Relaxed point defects in Sr3Ag8 (Immm)

Each is one defect in a periodic cell, named by the atoms that it adds and removes. Nearby atoms may have rearranged, and its site needn't be the most stable one. Unless it was free, the lattice is the bulk crystal's, which may come from another functional.

One Sr vacancy (Ag40Sr14), relaxed in r2SCAN:
54
Lattice="-8.2503 4.636 0 -4.1251 -9.2719 0 -10.3128 20.8618 14.4491" pbc="T T T"
Sr -8.226 4.652 0.04
Sr -8.203 0.046 0.099
Ag -10.287 -2.322 1.27
Ag -6.086 -2.322 1.326
Ag -10.416 2.33 1.316
Ag -6.011 2.245 1.374
Ag -2.159 2.335 1.374
Ag -10.433 -0.01 2.747
Ag -10.47 4.623 2.812
Ag -6.094 4.609 2.756
Ag -6.15 -4.626 2.886
Ag -5.995 -0.056 2.941
Sr -8.236 2.169 4.041
Sr -8.242 6.919 4.108
Sr -8.237 -2.362 4.201
Sr -12.365 2.299 4.477
Sr -12.348 6.897 4.486
Ag -10.324 0.01 5.478
Ag -6.397 4.417 5.46
Ag -10.012 4.54 5.506
Ag -10.276 9.175 5.677
Ag -14.42 4.583 5.766
Ag -6.238 6.846 6.817
Ag -9.847 2.243 7.25
Ag -12.055 4.565 7.313
Ag -10.056 6.819 7.32
Ag -12.563 9.331 7.252
Ag -10.611 11.464 7.312
Ag -15.145 6.813 7.358
Ag -8.136 9.006 7.448
Ag -12.542 13.646 7.44
Ag -16.438 9.236 7.558
Ag -12.574 6.929 8.613
Ag -8.161 11.476 8.711
Ag -15.987 11.43 9.122
Ag -12.905 11.383 9.1
Ag -14.418 8.902 9.593
Sr -10.308 13.717 9.916
Sr -10.418 9.179 10.106
Sr -14.324 18.594 10.227
Sr -14.358 14.119 10.325
Ag -11.695 16.387 11.366
Ag -8.785 16.353 11.385
Ag -16.536 16.29 11.506
Ag -16.363 11.629 11.743
Ag -12.405 11.627 11.733
Ag -12.192 14.097 12.921
Ag -16.604 18.669 12.939
Ag -20.632 13.87 13.045
Ag -16.522 13.996 13.049
Ag -12.274 18.501 13.012
Sr -14.428 16.246 14.304
Sr -14.431 20.843 14.297
Sr -18.538 16.285 14.395
